Relaxed structures: Mn3AlB4

In Mn3AlB4, one B atom in 16 (8-fold site) was replaced by C or Ga. All runs used one cell of 32 atoms, in which the atoms and the lattice relaxed.

Mn3AlB4 (Pmmm), spin-polarized, relaxed in r2SCAN (doubtful: the cells may be in different spin or electronic states, so their differences needn't come from the stated change):
{"group": "Pmmm", "cell": {"a": 2.823, "b": 2.917, "c": 8.113}, "sites": [["Al", "1d", 0.5, 0, 0.5], ["B", "2s", 0.5, 0, 0.2219], ["B", "2t", 0.5, 0.5, 0.107], ["Mn", "1a", 0, 0, 0], ["Mn", "2r", 0, 0.5, 0.3056]]}

C substituting for B (8-fold site) in Mn3AlB4 (Pmmm), 1 in 16, spin-polarized, relaxed in PBEsol:
{"group": "Fmm2", "cell": {"a": 5.788, "b": 11.206, "c": 16.273}, "sites": [["Al", "4a", 0, 0, 0.126], ["Al", "4a", 0, 0, 0.6247], ["Al", "8c", 0, 0.2491, 0.6252], ["B", "4a", 0, 0, 0.2653], ["B", "4a", 0, 0, 0.4849], ["B", "4a", 0, 0, 0.7644], ["B", "8b", 0.25, 0.25, 0.3218], ["B", "8b", 0.25, 0.25, 0.4283], ["B", "8c", 0, 0.2468, 0.4854], ["B", "8c", 0, 0.2497, 0.2644], ["B", "8d", 0.2438, 0, 0.9291], ["B", "8d", 0.2493, 0, 0.8222], ["C", "4a", 0, 0, 0.9823], ["Mn", "8c", 0, 0.1248, 0.3753], ["Mn", "8c", 0, 0.1266, 0.874], ["Mn", "16e", 0.2427, 0.124, 0.0263], ["Mn", "16e", 0.2498, 0.1249, 0.724]]}

C substituting for B (8-fold site) in Mn3AlB4 (Pmmm), 1 in 16, spin-polarized, relaxed in r2SCAN (doubtful):
{"group": "Fmm2", "cell": {"a": 5.839, "b": 12.022, "c": 16.21}, "sites": [["Al", "4a", 0, 0, 0.3753], ["Al", "4a", 0, 0, 0.8751], ["Al", "8c", 0, 0.2493, 0.375], ["B", "4a", 0, 0, 0.2355], ["B", "4a", 0, 0, 0.5147], ["B", "4a", 0, 0, 0.7339], ["B", "8b", 0.25, 0.25, 0.0719], ["B", "8b", 0.25, 0.25, 0.1794], ["B", "8c", 0, 0.2481, 0.514], ["B", "8c", 0, 0.2495, 0.7367], ["B", "8d", 0.2393, 0, 0.069], ["B", "8d", 0.2485, 0, 0.1771], ["C", "4a", 0, 0, 0.0158], ["Mn", "8c", 0, 0.1263, 0.6242], ["Mn", "8c", 0, 0.1301, 0.1274], ["Mn", "16e", 0.2461, 0.1264, 0.9753], ["Mn", "16e", 0.2493, 0.1249, 0.7748]]}

Ga substituting for B (8-fold site) in Mn3AlB4 (Pmmm), 1 in 16, spin-polarized, relaxed in PBEsol:
{"group": "Fmm2", "cell": {"a": 5.985, "b": 11.248, "c": 16.345}, "sites": [["Al", "4a", 0, 0, 0.3735], ["Al", "4a", 0, 0, 0.866], ["Al", "8c", 0, 0.2461, 0.8747], ["B", "4a", 0, 0, 0.2355], ["B", "4a", 0, 0, 0.5126], ["B", "4a", 0, 0, 0.7332], ["B", "8b", 0.25, 0.25, 0.072], ["B", "8b", 0.25, 0.25, 0.1791], ["B", "8c", 0, 0.2424, 0.0159], ["B", "8c", 0, 0.2493, 0.7354], ["B", "8d", 0.227, 0, 0.5759], ["B", "8d", 0.2498, 0, 0.6794], ["Ga", "4a", 0, 0, 0.0086], ["Mn", "8c", 0, 0.127, 0.6261], ["Mn", "8c", 0, 0.1277, 0.1317], ["Mn", "16e", 0.224, 0.1304, 0.472], ["Mn", "16e", 0.2498, 0.1252, 0.2755]]}

Ga substituting for B (8-fold site) in Mn3AlB4 (Pmmm), 1 in 16, spin-polarized, relaxed in r2SCAN (doubtful):
{"group": "Fmm2", "cell": {"a": 6.008, "b": 11.911, "c": 16.55}, "sites": [["Al", "4a", 0, 0, 0.1364], ["Al", "4a", 0, 0, 0.6267], ["Al", "8c", 0, 0.2453, 0.1269], ["B", "4a", 0, 0, 0.2671], ["B", "4a", 0, 0, 0.4861], ["B", "4a", 0, 0, 0.7652], ["B", "8b", 0.25, 0.25, 0.3205], ["B", "8b", 0.25, 0.25, 0.4257], ["B", "8c", 0, 0.2403, 0.9819], ["B", "8c", 0, 0.2495, 0.2647], ["B", "8d", 0.2285, 0, 0.4235], ["B", "8d", 0.2496, 0, 0.8208], ["Ga", "4a", 0, 0, 0.9946], ["Mn", "8c", 0, 0.1272, 0.3731], ["Mn", "8c", 0, 0.1285, 0.8716], ["Mn", "16e", 0.2221, 0.1356, 0.5245], ["Mn", "16e", 0.2484, 0.1258, 0.7272]]}
